Relaxed point defects in Co5Al3 (Cmmm)

Each is one defect in a periodic cell, named by the atoms that it adds and removes. Nearby atoms may have rearranged, and its site needn't be the most stable one. Unless it was free, the lattice is the bulk crystal's, which may come from another functional.

One Co vacancy (Al24Co39, net moment 30.2 μB), relaxed in PBEsol:
63
Lattice="5.6824 0 7.8971 -5.6824 0 7.8971 -5.6824 -7.9018 0" pbc="T T T"
Co -2.838 -3.949 0.003
Co -1.406 -1.969 0.016
Al -5.602 -6.101 1.974
Al -2.845 -5.915 1.974
Co -4.266 -3.984 1.974
Co -1.421 -3.936 1.974
Al -2.848 -2.021 1.974
Al 0.08 -1.801 1.974
Co -7.089 -5.932 3.932
Al -0.012 -3.955 3.946
Co -2.838 -3.949 3.946
Co -4.263 -1.98 3.948
Co -1.406 -1.969 3.932
Co 0.038 0 3.909
Al 2.765 0 3.873
Co -4.261 -5.894 3.981
Co 1.421 -2.008 3.981
Al -2.843 0 3.955
Al -5.688 -5.96 5.928
Al -2.832 -5.899 5.934
Co -4.252 -3.951 5.923
Co -1.43 -3.951 5.923
Al -2.832 -2.003 5.912
Al -0.006 -1.942 5.928
Co -4.264 0 5.932
Co -1.411 0 5.923
Co 1.418 0 5.914
Co -7.117 -5.947 7.903
Co -4.263 -5.922 7.897
Co -1.406 -5.932 7.913
Co 1.421 -5.894 7.864
Al -5.694 -3.955 7.9
Co -2.838 -3.953 7.9
Al -0.012 -3.947 7.9
Co -4.261 -2.008 7.864
Co -1.435 -1.954 7.903
Co 1.419 -1.98 7.897
Co -5.644 0 7.936
Co 0.008 0 7.893
Al 2.839 0 7.891
Al -2.917 0 7.973
Al -5.679 -5.945 9.871
Al -2.848 -5.881 9.871
Co -1.421 -3.966 9.871
Co -4.266 -3.918 9.871
Al -2.845 -1.987 9.871
Al 0.004 -1.957 9.871
Co -1.367 0 9.871
Co 1.41 0 9.871
Co 4.213 0 9.871
Co -7.117 -5.947 11.84
Co -4.263 -5.922 11.845
Co -2.838 -3.953 11.843
Al -0.012 -3.947 11.843
Co -1.435 -1.954 11.84
Co 0.008 0 11.85
Al -5.688 -5.96 13.814
Al -2.832 -5.899 13.809
Co -4.252 -3.951 13.82
Co -1.43 -3.951 13.82
Al -2.832 -2.003 13.831
Al -0.006 -1.942 13.814
Co -1.411 0 13.82

One Al vacancy (Al23Co40, net moment 33.2 μB), relaxed in PBEsol:
63
Lattice="5.6824 0 7.8971 -5.6824 0 7.8971 -5.6824 -7.9018 0" pbc="T T T"
Co -5.677 -7.858 0.081
Co -5.688 -6.013 1.974
Al -2.829 -5.908 1.974
Co -4.221 -3.988 1.974
Co -1.423 -3.947 1.974
Al -2.857 -2.014 1.974
Al -0.004 -1.916 1.974
Co -5.677 -7.858 3.868
Co -4.267 -5.906 3.923
Co -4.291 -2.017 3.948
Co -1.426 -1.963 3.941
Co -7.113 -5.974 3.975
Co -2.83 -3.953 3.951
Al 0.005 -3.941 3.958
Co -9.962 -7.9 5.948
Co -7.084 -7.897 5.901
Co -4.28 -7.9 5.897
Co -1.402 -7.897 5.945
Al -5.669 -5.951 5.928
Al -2.847 -5.891 5.914
Co -4.261 -3.949 5.903
Co -1.417 -3.95 5.935
Co 1.421 -3.949 5.943
Al -2.845 -2.009 5.919
Al -5.674 -1.947 5.944
Al 0.008 -1.947 5.901
Al -8.506 -7.9 7.888
Co -5.673 -7.899 7.893
Co -1.431 -5.974 7.87
Co -7.091 -5.928 7.895
Co -4.244 -5.916 7.916
Co 1.415 -5.906 7.922
Co -8.513 -3.953 7.895
Co -2.813 -3.951 7.919
Al -5.677 -3.941 7.888
Co -4.239 -1.969 7.92
Co 1.391 -2.017 7.897
Co 4.256 -1.963 7.904
Co -1.405 -1.949 7.862
Al 2.8 -0.015 7.887
Al -0.114 -3.992 8.038
Co -4.263 -7.881 9.871
Co -1.477 -7.876 9.871
Al -5.681 -5.966 9.871
Al -2.703 -5.707 9.871
Co -4.309 -3.947 9.871
Al -2.74 -2.166 9.871
Al 0.006 -1.949 9.871
Co -4.215 -0.012 9.871
Co -1.414 -0.029 9.871
Al -0.114 -3.992 11.704
Co -5.673 -7.899 11.85
Co -7.091 -5.928 11.847
Co -4.244 -5.916 11.827
Co -2.813 -3.951 11.823
Co -4.239 -1.969 11.822
Al -8.506 -7.9 11.854
Co -1.405 -1.949 11.881
Al 2.8 -0.015 11.856
Al -5.669 -5.951 13.815
Al -2.847 -5.891 13.829
Co -1.417 -3.95 13.808
Al -2.845 -2.009 13.824
